Relaxed structures: amorphous SiO2/HfO2 with an oxide layer of 75% Y and 25% Sn

Each slab has the added oxide between SiO2 below and HfO2 above. Learned potentials melted, quenched and relaxed it. DFT then relaxed only its middle, for up to 12 steps.

A slab (Hf24O109Si24Sn2Y6), relaxed in r2SCAN:
165
Lattice="10.5 0 0 0 10.5 0 0 0 29" pbc="T T F"
O 8.038 7.598 5.124
O 9.515 9.741 5.147
O 1.297 8.131 5.21
O 1.614 5.299 5.327
O 1.598 0.231 5.374
O 8.597 4.931 5.51
O 2.584 2.646 5.624
O 6.602 9.758 5.603
Si 0.568 9.525 5.707
Si 8.099 9.102 5.754
O 4.185 0.449 6.085
O 0.085 3.268 6.122
Si 1.607 3.85 6.132
Si 8.619 6.443 6.088
Si 1.216 6.733 6.051
Si 2.69 1.112 6.207
O 10.165 6.702 6.49
Si 9.147 3.828 6.585
Si 5.559 10.349 6.743
O 7.977 2.748 6.751
O 0.426 9.484 7.334
O 2.138 6.81 7.386
O 8.351 9.051 7.366
O 6.371 1.012 7.49
O 7.773 6.522 7.461
O 2.039 4.202 7.65
O 2.243 1.185 7.776
Si 7.746 1.691 7.947
O 9.152 0.88 7.951
O 5.19 9.317 7.975
O 9.245 4.48 8.094
Si 9.56 9.828 8.121
O 4.811 2.865 8.41
Si 2.451 5.575 8.398
Si 8.066 5.465 8.641
O 4.051 5.562 8.644
O 6.657 4.666 8.721
Si 5.112 4.355 9.066
Si 1.657 0.876 9.256
O 7.347 2.215 9.444
O 0.302 0.062 9.539
O 9.34 8.744 9.481
Si 5.685 2.137 9.634
Si 5.513 9.474 9.567
O 1.568 5.801 9.667
O 6.792 8.547 9.739
O 2.796 10.409 9.855
O 5.479 0.585 9.976
O 8.274 6.299 10.014
O 1.581 2.247 10.181
Si 8.163 7.938 10.308
O 5.405 3.516 10.57
O 4.564 8.911 10.766
Si 1.241 5.822 11.242
Si 3.324 9.849 11.252
Si 0.698 2.759 11.441
O 0.535 4.368 11.507
Y 0.007 9.134 11.452
O 9.76 2.087 11.59
O 0.285 7.029 11.578
O 8.384 8.339 11.835
O 2.303 8.814 11.947
O 2.7 5.835 11.986
O 3.57 0.655 12.152
Y 7.961 3.088 12.239
O 6.839 1.434 12.8
O 1.616 2.461 12.854
Si 3.15 1.782 13.216
O 4.247 2.953 13.163
Sn 3.201 7.317 13.153
O 0.288 9.809 13.641
O 4.34 8.843 13.81
O 9.591 3.73 13.855
O 4.794 6.243 13.941
O 6.851 4.179 14.031
O 1.504 7.263 14.199
Si 6.894 0.937 14.318
Y 6.315 7.974 14.298
Hf 4.67 4.275 14.522
O 7.509 9.931 14.473
Si 0.729 8.589 14.617
O 2.895 1.204 14.673
Sn 0.93 3.575 14.685
O 2.651 4.441 14.894
O 8.038 1.892 15.094
O 9.664 8.321 15.176
O 5.621 1.059 15.317
Y 9.534 0.284 15.393
Hf 8.303 4.09 15.375
O 8.181 6.163 15.472
Y 3.803 10.07 15.652
O 0.474 2.005 15.861
O 1.519 9.204 15.891
O 10.456 4.659 16.145
Si 9.016 7.296 16.239
O 5.471 8.45 16.186
O 5.159 3.541 16.315
Hf 6.076 2.042 17.203
O 7.942 7.977 17.234
O 7.754 3.417 17.302
O 10.266 7.123 17.296
O 10.279 0.079 17.492
O 7.583 0.323 17.509
O 4.981 0.226 17.584
O 2.388 0.178 17.685
O 2.079 3.629 17.725
Hf 1.022 5.413 17.718
O 2.246 7.154 17.736
Hf 1.067 1.794 17.819
Hf 6.334 9.184 17.813
Hf 1.077 8.938 17.98
O 4.789 2.249 18.861
O 10.01 5.075 18.909
O 4.597 5.432 18.86
O 10 2.099 19
Hf 8.85 0.235 19.133
O 4.771 8.734 19.081
Hf 3.705 0.247 19.208
Hf 8.519 3.679 19.196
Hf 3.544 3.789 19.195
Hf 3.6 7.075 19.238
Y 8.81 7.118 19.193
O 10.091 8.971 19.328
O 2.312 1.85 19.64
O 2.304 9.021 19.641
O 7.464 9.067 19.614
O 7.516 1.902 19.677
O 2.156 5.438 19.676
O 7.502 5.356 19.697
O 3.413 0.185 21.312
O 8.664 0.184 21.316
O 3.411 3.685 21.314
O 8.663 3.684 21.318
O 3.414 7.184 21.311
O 8.665 7.183 21.316
O 0.885 0.184 21.504
O 6.136 0.185 21.508
O 0.884 3.685 21.509
O 6.134 3.682 21.508
O 0.885 7.185 21.508
O 6.138 7.183 21.507
Hf 1.999 1.936 21.795
Hf 7.251 1.935 21.8
Hf 1.999 5.436 21.794
Hf 7.25 5.433 21.799
Hf 2.001 8.934 21.793
Hf 7.252 8.934 21.798
Hf 4.664 0.183 22.898
Hf 9.916 0.183 22.899
Hf 4.663 3.682 22.898
Hf 9.914 3.684 22.902
Hf 4.664 7.183 22.895
Hf 9.915 7.184 22.901
O 0.562 1.932 23.322
O 3.368 1.936 23.27
O 5.81 1.933 23.325
O 8.62 1.936 23.275
O 0.561 5.435 23.323
O 3.367 5.439 23.269
O 5.809 5.432 23.32
O 8.618 5.435 23.274
O 0.562 8.934 23.321
O 3.369 8.937 23.268
O 5.811 8.932 23.321
O 8.619 8.937 23.273

A slab (Hf24O109Si24Sn2Y6), relaxed in r2SCAN:
165
Lattice="10.5 0 0 0 10.5 0 0 0 29" pbc="T T F"
O 3.55 8.438 5.029
O 6.117 7.909 5.091
O 0.806 8.001 5.223
O 8.722 7.001 5.262
O 2.307 5.9 5.47
O 5.354 0.035 5.688
O 6.654 5.325 5.731
Si 2.321 7.546 5.651
Si 4.986 8.916 5.716
Si 7.18 6.887 5.821
O 6.625 2.439 6.093
Si 10.06 7.42 6.128
Si 6.469 0.862 6.613
O 7.717 10.283 6.557
O 0.992 3.598 6.664
Si 6.401 3.985 6.674
Si 1.484 5.181 6.719
O 0.138 6.085 6.888
O 4.889 4.062 7.244
O 9.618 8.591 7.179
O 7.299 7.582 7.307
O 2.421 7.739 7.266
O 4.834 8.659 7.322
Si 8.091 9.01 7.544
O 7.447 4.266 7.873
O 2.571 5.163 7.945
Si 1.266 2.675 7.999
O 0.709 1.144 8.111
Si 3.432 8.661 8.116
O 2.777 10.134 8.109
O 6.251 1.048 8.238
O 2.889 2.609 8.19
Si 3.678 4.028 8.31
O 7.829 9.577 9.034
Si 1.566 0.126 9.056
O 0.709 3.572 9.244
Si 7.416 4.608 9.43
Si 6.668 0.14 9.532
O 8.841 5.328 9.637
O 3.524 8.024 9.574
O 0.641 9.43 9.641
O 4.189 4.075 9.848
O 6.202 5.641 9.845
O 5.394 9.967 10.157
O 2.108 0.909 10.374
O 7.351 3.378 10.453
O 9.666 7.459 10.683
O 7.311 0.99 10.808
Si 0.425 3.599 10.809
Si 4.953 5.156 10.779
Si 0.357 8.503 10.934
O 9.681 2.639 11.042
Si 9.338 5.951 11.009
Si 3.267 7.686 11.13
O 3.795 6.145 11.301
O 1.648 7.648 11.35
Si 8.137 2.265 11.479
O 0.151 5.075 11.487
O 1.753 3.166 11.699
Si 2.149 1.545 11.845
O 5.625 4.637 12.172
O 8.191 5.807 12.185
O 3.926 8.609 12.212
O 10.257 9.317 12.186
Y 5.514 9.953 12.299
O 3.544 1.331 12.594
O 8.793 1.109 12.687
O 0.923 1.044 12.771
O 7.165 8.659 12.805
O 7.725 3.26 12.918
Si 7.066 4.776 12.889
Si 10.091 0.157 13.012
Y 1.815 4.721 13.806
Sn 7.889 7.47 14.062
O 6.873 5.634 14.273
O 5.132 0.042 14.391
O 9.846 10.457 14.597
Sn 3.556 1.21 14.672
Y 8.923 2.131 14.726
O 3.055 3.179 14.849
O 0.108 3.919 14.788
O 2.026 6.521 14.809
O 9.563 7.07 14.976
O 2.071 0.053 15.146
O 7.125 1.508 15.824
O 7.259 8.033 15.908
O 8.363 3.716 16.303
O 4.531 7.984 16.323
Y 5.741 9.95 16.387
Hf 0.565 10.467 16.364
O 10.225 1.824 16.508
O 5.766 3.823 16.483
O 3.778 5.382 16.549
Y 5.853 6.14 16.483
Hf 2.754 7.155 16.491
O 4.265 1.418 16.599
Si 7.028 2.847 16.74
Hf 10.383 3.933 16.771
Hf 3.744 3.377 16.928
Hf 9.152 7.39 16.913
O 0.194 5.99 17.411
O 1.767 8.777 17.376
O 9.642 9.262 17.399
O 1.688 3.352 17.56
O 7.755 6.117 17.669
O 1.469 0.704 18.034
O 7.1 2.444 18.282
O 6.992 9.733 18.285
O 2.621 6.472 18.587
O 4.017 3.672 18.917
O 9.872 3.654 18.916
O 4.221 9.725 18.857
O 5.475 6.223 19.045
Hf 2.296 9.712 19.145
Hf 1.017 2.282 19.224
O 9.363 7.282 19.328
Hf 0.757 6.333 19.416
Y 8.937 9.643 19.523
Hf 7.44 6.277 19.606
O 9.79 1.188 19.654
Hf 3.794 5.367 19.73
Hf 8.308 2.638 19.772
Hf 5.882 9.824 19.848
O 1.696 4.677 20.247
O 1.448 8.117 20.202
O 1.998 0.918 20.343
O 7.116 0.859 20.343
O 7.372 4.431 20.309
O 6.975 8.166 20.332
O 3.24 2.732 21.932
O 8.489 2.73 21.931
O 3.241 6.221 21.931
O 8.49 6.227 21.93
O 3.244 9.722 21.926
O 8.496 9.724 21.93
O 0.711 2.725 22.121
O 5.961 2.727 22.125
O 0.712 6.224 22.122
O 5.962 6.224 22.127
O 0.716 9.725 22.129
O 5.967 9.723 22.119
Hf 1.827 0.976 22.411
Hf 7.079 0.977 22.407
Hf 1.831 4.476 22.413
Hf 7.08 4.476 22.413
Hf 1.831 7.974 22.409
Hf 7.082 7.974 22.412
Hf 4.493 2.725 23.517
Hf 9.742 2.725 23.515
Hf 4.493 6.223 23.518
Hf 9.744 6.224 23.516
Hf 4.495 9.722 23.51
Hf 9.743 9.724 23.518
O 0.387 0.976 23.94
O 3.196 0.977 23.882
O 5.637 0.972 23.932
O 8.444 0.979 23.883
O 0.391 4.472 23.939
O 3.197 4.482 23.891
O 5.641 4.471 23.942
O 8.448 4.482 23.888
O 0.392 7.972 23.938
O 3.2 7.975 23.881
O 5.642 7.976 23.939
O 8.45 7.977 23.888

A slab (Hf24O109Si24Sn2Y6), relaxed in r2SCAN:
165
Lattice="10.5 0 0 0 10.5 0 0 0 29" pbc="T T F"
O 10.174 3.996 5.169
O 0.719 6.55 5.237
O 10.313 9.225 5.329
O 7.575 3.194 5.471
O 2.319 4.42 5.547
O 6.128 1.006 5.647
O 9.475 1.37 5.56
O 4.923 3.544 5.821
Si 0.816 5 5.801
Si 9.132 2.937 5.877
Si 0.765 8.012 5.94
O 2.261 8.677 6
Si 6.217 2.586 6.148
O 4.152 6.164 6.089
Si 10.264 0.127 6.214
O 5.412 8.695 6.223
Si 3.755 4.588 6.32
O 3.888 0.28 6.4
O 1.303 0.606 6.43
Si 5.433 10.312 6.541
Si 2.505 10.096 6.803
Si 4.936 7.294 6.966
O 0.504 5.069 7.399
O 6.242 6.45 7.413
O 9.269 3.171 7.481
O 0.287 7.834 7.485
O 9.679 10.195 7.676
O 6.409 2.52 7.773
O 8.171 8.088 7.834
O 3.454 4.271 7.884
O 6.099 10.469 8.024
Si 9.619 8.668 8.234
Si 9.75 4.507 8.266
O 4.032 7.667 8.27
O 8.523 5.543 8.393
Si 7.463 6.754 8.406
O 2.544 9.824 8.395
Si 6.594 1.3 8.834
Si 3.268 8.699 9.288
O 8.116 1.23 9.472
Si 3.419 4.169 9.488
O 2.134 3.226 9.812
O 10.191 4.2 9.77
O 6.835 7.008 9.836
O 9.708 8.534 9.82
O 5.705 1.207 10.183
O 4.729 3.528 10.234
O 3.34 5.622 10.23
O 4.248 9.575 10.216
O 2.18 7.982 10.25
O 0.025 1.769 10.64
Si 0.712 3.254 10.577
Si 8.983 1.258 10.869
Si 4.701 0.327 11.114
Si 6.902 6.712 11.418
Si 9.335 8.63 11.384
O 8.997 10.241 11.617
O 3.723 1.63 11.704
Si 3.9 5.929 11.73
Si 4.649 3.063 11.82
O 7.472 5.296 11.81
O 5.288 6.759 11.818
Si 1.808 8.137 11.836
O 7.957 7.921 11.908
O 8.273 2.096 12.02
O 0.96 3.951 12.01
O 0.18 8.011 12.074
O 2.331 9.508 12.391
O 5.343 10.264 12.444
O 3.975 4.453 12.482
O 2.724 6.83 12.536
O 5.851 2.632 12.79
Y 7.095 0.56 13.293
Y 7.761 3.899 13.331
Y 2.557 0.691 13.625
Si 0.846 3.902 13.633
O 9.822 3.459 14.018
O 1.723 2.691 14.228
O 1.068 5.296 14.404
O 0.558 0.289 14.455
O 8.401 6.258 14.641
O 4.864 7.098 14.783
Hf 2.858 6.489 14.892
O 1.136 7.646 14.945
O 8.218 1.59 14.96
O 6.376 4.322 15.01
O 6.297 10.151 15.155
Sn 10.197 1.852 15.296
O 3.189 10.024 15.279
O 3.355 4.749 15.72
Hf 10.092 6.5 15.794
Hf 4.831 8.951 15.81
Hf 6.826 6.229 15.894
Y 1.17 9.417 16.14
Sn 5.04 3.545 16.237
O 3.157 7.587 16.623
O 3.446 2.456 16.658
O 9.752 8.229 16.74
Y 7.565 0.532 16.796
O 0.119 3.16 16.771
O 6.252 7.874 16.934
O 10.088 0.56 16.988
O 8.483 5.771 17.128
Hf 2.018 3.939 17.213
O 1.055 5.867 17.21
O 5.654 5.147 17.271
O 5.868 2.047 17.473
O 4.63 9.713 17.683
Hf 2.465 7.055 18.348
O 1.308 8.72 18.348
O 8.263 1.885 18.383
O 7.783 9.491 18.428
O 3.169 5.105 18.451
Y 3.8 1.326 18.552
O 1.813 2.373 18.578
Hf 10.284 2.008 18.675
Hf 9.747 8.927 18.733
Hf 5.996 8.704 18.888
Hf 8.556 5.484 19.138
Hf 5.222 5.337 19.185
O 6.818 6.775 19.321
O 7.039 4.179 19.416
O 4.324 7.276 19.433
Hf 6.684 2.224 19.494
O 10.139 0.213 19.64
O 4.772 3.314 19.603
O 9.828 3.837 19.551
O 9.751 7.127 19.598
O 5.507 0.349 19.703
O 3.241 1.949 21.283
O 8.492 1.951 21.287
O 3.233 5.435 21.286
O 8.482 5.435 21.287
O 3.24 8.939 21.285
O 8.492 8.939 21.285
O 0.515 1.941 21.477
O 5.766 1.944 21.48
O 0.509 5.437 21.482
O 5.758 5.443 21.486
O 0.516 8.936 21.474
O 5.762 8.94 21.481
Hf 4.651 0.194 21.769
Hf 9.902 0.188 21.767
Hf 4.645 3.692 21.772
Hf 9.892 3.688 21.773
Hf 4.645 7.191 21.773
Hf 9.897 7.187 21.77
Hf 1.983 1.94 22.865
Hf 7.234 1.944 22.87
Hf 1.978 5.436 22.869
Hf 7.229 5.441 22.873
Hf 1.982 8.936 22.865
Hf 7.232 8.94 22.867
O 3.273 0.192 23.234
O 8.525 0.193 23.234
O 3.269 3.689 23.243
O 8.519 3.692 23.248
O 3.27 7.188 23.24
O 8.522 7.189 23.238
O 0.835 0.186 23.292
O 6.085 0.192 23.295
O 0.828 3.687 23.299
O 6.078 3.692 23.302
O 0.831 7.189 23.298
O 6.081 7.195 23.303

A slab (Hf24O109Si24Sn2Y6), relaxed in r2SCAN:
165
Lattice="10.5 0 0 0 10.5 0 0 0 29" pbc="T T F"
O 3.506 0.895 5.046
O 6.03 0.002 5.173
O 0.724 1.404 5.196
O 8.492 1.073 5.274
O 3.828 8.836 5.485
Si 4.524 10.298 5.709
Si 2.151 1.126 5.929
O 1.508 7.546 6.046
Si 7.138 0.727 6.119
Si 9.848 1.529 6.053
O 7.426 4.479 6.102
O 4.62 3.964 6.158
O 1.972 4.996 6.255
O 9.909 5.659 6.336
O 9.697 3.078 6.46
Si 2.565 8.672 6.529
O 6.497 2.115 6.689
Si 0.924 6.165 6.72
O 1.912 10.171 6.651
O 2.488 2.455 6.825
Si 6.124 3.7 6.761
Si 3.104 3.962 6.825
Si 8.919 4.444 6.808
O 4.598 0.019 7.347
O 7.571 10.186 7.302
O 9.974 0.565 7.366
O 3.237 8.404 8.004
Si 8.942 10.105 8.184
O 6.092 4.233 8.304
O 3.309 4.565 8.29
O 0.801 6.593 8.289
O 8.658 4.427 8.427
O 9.435 8.549 8.419
Si 4.135 9.627 8.632
Si -0.001 7.655 9.225
Si 7.33 4.59 9.319
O 3.025 10.416 9.536
O 5.387 9.502 9.607
O 8.837 0.16 9.684
O 7.066 6.136 9.752
O 0.924 8.805 9.842
Si 3.371 4.69 9.908
O 2.259 5.823 10.375
O 9.812 6.792 10.438
O 4.732 5.416 10.469
O 3.041 3.321 10.641
Si 2.102 9.592 10.593
O 7.544 3.704 10.669
Si 5.978 6.319 10.945
O 3.016 8.339 11.162
Si 5.653 9.425 11.212
Si 8.565 0.108 11.278
O 5.663 7.827 11.377
O 7.022 10.184 11.474
Si 2.552 6.834 11.572
O 1.636 0.12 11.706
O 8.801 1.655 11.715
Y 1.99 2.155 12.029
Si 10.186 6.437 11.957
Si 7.812 2.906 12.073
O 9.411 9.632 12.23
O 0.034 4.891 12.264
O 6.721 5.784 12.274
O 1.063 7.24 12.315
O 4.622 10.151 12.271
O 3.372 6.365 12.848
O 6.516 2.456 12.863
O 9.063 6.871 13.072
O 8.709 3.559 13.362
Si 7.416 6.603 13.468
O 3.529 1.673 13.698
O 0.88 2.931 13.714
Si 10.249 4.063 13.677
O 7.121 8.169 13.743
Si 4.301 0.161 13.78
Y 2.45 7.816 14.138
Hf 9.233 9.028 14.145
O 3.285 9.705 14.586
O 5.573 0.34 14.739
O 7.144 5.681 14.724
O 0.597 9.038 14.761
O 8.282 0.046 14.887
Y 7.168 1.946 14.853
O 10.274 5.026 15.029
Sn 3.313 2.484 15.513
Y 6.557 9.045 15.661
O 1.956 7.154 16.099
O 8.571 8.012 16.076
O 5.143 2.694 16.204
O 2.121 3.861 16.248
O 8.461 3.001 16.284
O 5.041 7.667 16.257
Y 8.2 5.204 16.376
Hf 1.063 5.548 16.641
Y 1.661 9.505 16.613
O 2.377 1.2 16.683
O 9.894 6.212 17.636
O 7.024 1.35 17.954
O 10.397 1.275 17.974
O 10.486 3.838 17.968
O 7.052 6.607 18.029
O 3.467 9.109 17.991
O 10.455 9.096 18.006
O 6.895 9.159 17.979
Hf 1.55 2.498 18.139
O 7.003 3.995 18.114
Hf 8.741 7.906 18.14
Hf 8.752 2.466 18.224
Sn 5.145 7.839 18.177
Hf 5.447 2.627 18.271
O 3.498 3.293 18.331
O 1.817 5.76 18.646
O 4.864 6.193 19.305
O 5.025 0.986 19.435
O 1.873 1 19.456
Hf 6.952 10.452 19.544
Hf 3.357 4.837 19.604
Hf 10.36 5.156 19.566
Hf 6.955 5.32 19.611
Hf 10.461 10.353 19.574
Hf 3.378 10.17 19.66
O 8.688 1.035 19.803
O 8.765 6.372 19.854
O 8.764 3.801 19.959
O 5.227 8.939 20.029
O 8.669 9.05 19.963
O 1.581 3.714 20.086
O 5.298 3.803 20.056
O 1.66 9.08 20.154
O 3.431 4.924 21.703
O 6.935 4.923 21.699
O 10.445 4.923 21.703
O 3.439 10.172 21.711
O 6.943 10.173 21.712
O 10.444 10.174 21.707
O 3.442 2.396 21.904
O 6.947 2.398 21.901
O 10.445 2.397 21.905
O 3.438 7.647 21.904
O 6.94 7.647 21.895
O 10.439 7.648 21.898
Hf 1.693 3.514 22.191
Hf 5.192 3.513 22.185
Hf 8.696 3.512 22.188
Hf 1.688 8.765 22.192
Hf 5.19 8.764 22.195
Hf 8.691 8.765 22.191
Hf 3.444 0.927 23.294
Hf 6.945 0.93 23.294
Hf 10.445 0.925 23.295
Hf 3.436 6.175 23.288
Hf 6.938 6.177 23.284
Hf 10.438 6.179 23.288
O 1.695 2.076 23.722
O 5.196 2.077 23.714
O 8.694 2.077 23.721
O 1.689 4.885 23.665
O 5.186 4.884 23.654
O 8.689 4.886 23.655
O 1.685 7.327 23.718
O 5.19 7.324 23.716
O 8.686 7.327 23.715
O 1.691 10.134 23.666
O 5.193 10.134 23.668
O 8.698 10.134 23.665

A slab (Hf24O109Si24Sn2Y6), relaxed in r2SCAN:
165
Lattice="10.5 0 0 0 10.5 0 0 0 29" pbc="T T F"
O 3.889 1.062 5.236
O 4.682 3.587 5.152
O 5.248 6.187 5.229
O 7.399 4.626 5.264
O 4.439 8.883 5.326
O 2.062 2.992 5.588
Si 5.783 4.693 5.647
O 0.279 1.008 5.668
O 9.86 3.636 5.84
Si 3.622 2.554 5.875
O 8.658 9.953 5.925
O 9.553 6.292 5.998
Si 5.192 7.603 6.024
Si 4.602 10.347 6.033
O 6.201 0.14 6.201
Si 0.587 2.57 6.16
Si 8.778 4.847 6.164
O 6.732 8.081 6.301
O 0.325 8.695 6.435
Si 10.162 10.208 6.466
Si 7.301 9.563 6.703
Si 10.303 7.266 7.089
O 5.727 4.439 7.239
O 4.367 7.405 7.394
O 3.867 2.398 7.494
O 4.069 10.345 7.578
O 8.222 4.952 7.711
O 1.017 6.368 7.705
O 0.714 2.523 7.776
O 10.142 0.188 8.02
O 9.318 7.638 8.333
O 7.586 9.566 8.306
Si 6.739 4.906 8.397
Si 4.22 1.172 8.52
Si 10.347 1.604 8.787
Si 4.479 6.776 8.867
O 5.963 6.18 9.064
O 5.7 1.195 9.203
O 8.887 2.266 9.203
O 3.119 5.872 9.2
O 6.764 3.806 9.517
O 3.17 1.482 9.649
O 1.313 8.234 9.625
Y 2.722 3.532 9.7
Si 10.267 7.721 9.651
O 3.99 7.932 9.924
Si 7.947 9.171 9.87
Si 2.495 7.238 10.012
O 0.571 1.516 10.237
Si 7.947 3.051 10.286
O 9.49 8.958 10.352
O 10.184 6.335 10.493
Si 6.237 0.913 10.709
O 7.18 7.957 10.697
O 7.518 10.469 10.688
O 0.859 3.919 11.003
O 4.194 4.141 11.028
O 8.758 4.199 11.069
O 6.981 2.236 11.333
Si 10.136 4.98 11.329
O 2.174 6.766 11.528
O 5.076 0.204 11.582
Si 0.773 2.273 11.692
O 2.21 2.002 12.297
Si 7.105 7.587 12.292
O 6.462 6.113 12.464
Hf 5.008 4.761 12.604
O 10.072 2.32 12.726
O 3.547 8.703 12.664
Si 4.849 9.693 12.818
O 10.204 5.333 12.915
Si 2.855 7.27 12.897
O 8.532 7.661 13.077
O 6.129 8.7 13.063
O 3.672 6.006 13.472
O 4.973 3.375 13.954
Sn 10.092 7.012 14.046
O 4.618 0.105 14.126
O 1.684 7.393 14.058
Y 3.128 1.939 14.306
Y 9.915 3.556 14.499
O 1.768 3.715 14.645
O 10.347 8.725 15.1
Hf 2.178 5.406 15.437
O 1.595 0.584 15.517
O 10.49 5.695 15.488
O 7.882 3.568 15.705
O 3.838 8.512 15.811
O 7.858 9.568 15.752
Hf 1.992 9.083 15.86
Y 5.733 9.646 15.879
O 4.026 5.27 16.003
Y 5.641 3.726 16.069
O 4.195 2.096 16.34
Si 9.205 8.951 16.273
O 10.26 2.687 16.406
O 1.779 7.356 16.881
O 9.058 7.489 17
Sn 0.593 1.157 17.347
O 10.013 9.851 17.363
O 1.832 4.95 17.488
Hf 8.601 3.241 17.558
Y 4.13 6.859 17.58
O 5.993 8.058 17.586
O 5.949 5.468 17.677
O 2.268 10.175 17.725
O 5.414 0.131 17.755
O 9.028 5.163 17.996
Hf 0.294 6.301 18.003
Hf 3.774 1.337 18.165
O 6.704 3.04 18.173
Hf 7.518 6.73 18.223
O 1.87 2.27 18.425
O 9.335 1.51 18.456
O 4.145 2.987 19.208
O 0.54 7.932 19.172
Hf 2.299 4.121 19.322
O 3.903 8.265 19.262
O 7.782 8.44 19.266
Hf 5.745 9.42 19.322
Hf 5.716 4.307 19.397
Hf 9.107 10.063 19.396
Hf 2.075 9.126 19.509
O 3.911 5.441 19.631
O 0.715 5.324 19.743
O 0.55 0.077 19.865
O 3.974 0.22 19.878
O 7.319 0.31 19.881
O 7.201 5.664 19.887
O 2.202 4.283 21.494
O 5.7 4.283 21.493
O 9.196 4.285 21.496
O 2.211 9.533 21.49
O 5.712 9.533 21.494
O 9.207 9.535 21.491
O 2.204 1.562 21.683
O 5.705 1.561 21.691
O 9.204 1.565 21.687
O 2.205 6.812 21.688
O 5.707 6.812 21.69
O 9.206 6.812 21.689
Hf 0.454 0.45 21.969
Hf 3.954 0.448 21.974
Hf 7.455 0.448 21.977
Hf 0.454 5.699 21.976
Hf 3.955 5.699 21.974
Hf 7.454 5.697 21.978
Hf 2.202 3.034 23.077
Hf 5.701 3.036 23.079
Hf 9.201 3.035 23.08
Hf 2.208 8.286 23.076
Hf 5.709 8.285 23.08
Hf 9.208 8.286 23.077
O 0.457 9.581 23.443
O 0.454 1.887 23.5
O 3.949 1.89 23.499
O 7.453 1.888 23.505
O 0.447 4.33 23.45
O 3.95 4.333 23.451
O 7.445 4.33 23.454
O 0.458 7.139 23.504
O 3.957 7.142 23.499
O 7.459 7.138 23.505
O 3.959 9.584 23.451
O 7.46 9.582 23.453

A slab (Hf24O109Si24Sn2Y6), relaxed in r2SCAN:
165
Lattice="10.5 0 0 0 10.5 0 0 0 29" pbc="T T F"
O 6.951 3.549 5.048
O 6.337 0.711 5.117
O 4.456 2.57 5.418
O 8.089 6.135 5.373
O 9.718 8.455 5.43
Si 6.037 2.273 5.559
O 7.079 8.586 5.6
O 1.895 8.942 5.582
O 0.237 0.528 5.725
Si 7.242 4.876 6.02
Si 8.378 7.651 5.965
Si 0.393 9.435 6.024
Si 6.135 9.835 6.039
O 2.039 2.406 6.055
O 3.613 6.975 6.109
O 4.548 9.423 6.089
O 5.799 5.492 6.414
Si 3.227 8.515 6.437
O 9.952 2.892 6.546
Si 0.662 1.818 6.631
Si 3.451 2.865 6.674
O 3.433 4.455 6.956
Si 4.321 5.8 6.98
O 6.229 2.314 7.157
O 8.01 4.345 7.365
O 6.647 10.227 7.536
O 8.595 7.397 7.553
O 0.296 9.447 7.637
Si 8.977 3.139 7.828
O 2.76 8.645 8.011
O 3.767 2.085 8.091
Si 6.831 1.205 8.157
O 0.946 1.65 8.242
O 8.358 1.677 8.259
O 4.397 6.359 8.476
Si 1.286 8.733 8.698
O 0.512 7.299 8.875
Si 9.363 7.295 8.976
O 9.84 3.441 9.169
Si 4.321 1.223 9.381
O 4.24 10.16 9.443
O 5.98 1.538 9.511
Si 0.415 2.318 9.641
O 8.531 8.529 9.649
Y 4.895 8.066 9.673
O 9.15 6.01 9.889
O 1.241 9.487 10.091
O 1.56 3.097 10.473
O 10.359 1.144 10.608
O 3.87 1.932 10.784
O 7.5 4.561 11.148
Si 8.173 8.67 11.244
Si 0.322 10.217 11.228
O 3.747 4.347 11.332
O 4.556 6.914 11.303
Si 8.566 5.714 11.386
O 6.755 9.406 11.372
Si 2.812 3.012 11.459
Y 5.946 3.261 11.479
O 9.502 9.439 11.759
O 7.989 7.185 11.861
Si 4.105 5.717 12.259
O 1.354 10.275 12.439
O 9.647 5.318 12.533
O 6.427 1.745 12.817
O 2.564 2.622 12.981
O 5.452 5.026 12.979
Sn 5.899 10.461 13.24
O 2.978 6.092 13.265
O 4.885 8.979 13.845
Si 0.996 10.152 14.021
Si 9.321 4.859 14.082
O 9.985 0.199 14.158
O 7.702 5.055 14.303
O 9.932 3.397 14.395
Si 2.831 2.013 14.495
Si 6.097 5.196 14.527
O 4.384 1.508 14.554
O 1.273 8.683 14.625
O 2.007 0.656 14.747
Y 3.277 7.534 14.83
O 6.872 0.12 15.049
O 5.633 6.622 15.125
O 10.115 5.712 15.231
O 5.484 3.967 15.349
Hf 8.933 0.712 15.708
Sn 5.923 2.079 15.722
O 2.362 3.027 15.655
Y 6.087 8.589 16.033
O 7.802 2.414 16.071
Hf 0.451 3.782 16.159
O 2.212 6.214 16.214
Y 0.302 7.547 16.334
O 9.095 9.375 16.446
O 4.104 8.793 16.552
O 10.159 1.942 16.741
O 5.225 1.57 17.48
O 9.549 4.391 17.564
O 1.608 4.183 17.922
O 2.221 0.628 18.04
O 7.744 0.625 18.035
O 9.431 7.365 17.983
O 6.894 7.797 17.972
O 1.707 7.932 17.959
Y 3.284 2.606 18.152
Hf 8.502 2.62 18.162
O 7.104 4.173 18.154
Hf 2.754 6.045 18.235
Hf 8.608 9.213 18.434
Hf 3.079 9.291 18.354
O 4.28 4.649 18.517
Hf 8.325 5.833 18.535
O 4.078 7.367 18.994
O 4.91 9.75 19.24
O 10.074 9.962 19.319
O 10.041 2.39 19.433
Hf 6.087 0.843 19.481
Hf 0.977 0.752 19.69
Hf 5.792 4.078 19.688
Hf 0.554 4.204 19.735
Hf 5.809 7.914 19.714
O 4.768 2.334 19.835
O 7.331 2.482 20.003
O 9.477 5.423 19.971
O 1.939 5.719 20.024
O 6.794 6.025 20.005
O 2.016 2.566 20.099
O 7.284 9.438 20.089
O 2.228 9.682 20.165
O 0.823 0.723 21.769
O 6.072 0.723 21.776
O 0.823 4.224 21.77
O 6.073 4.223 21.776
O 0.824 7.722 21.771
O 6.074 7.722 21.776
O 3.351 0.718 21.971
O 8.599 0.718 21.971
O 3.351 4.218 21.969
O 8.599 4.219 21.971
O 3.352 7.718 21.968
O 8.601 7.717 21.971
Hf 2.238 2.468 22.254
Hf 7.487 2.468 22.26
Hf 2.238 5.968 22.253
Hf 7.487 5.968 22.26
Hf 2.239 9.468 22.255
Hf 7.488 9.467 22.26
Hf 4.824 0.717 23.36
Hf 10.076 0.717 23.355
Hf 4.823 4.217 23.36
Hf 10.075 4.218 23.356
Hf 4.823 7.716 23.359
Hf 10.076 7.716 23.358
O 0.87 2.469 23.726
O 6.119 2.47 23.734
O 0.871 5.971 23.728
O 6.119 5.971 23.734
O 0.87 9.472 23.727
O 6.119 9.47 23.732
O 3.678 2.469 23.782
O 8.93 2.468 23.782
O 3.678 5.968 23.781
O 8.93 5.967 23.784
O 3.679 9.468 23.782
O 8.93 9.467 23.783
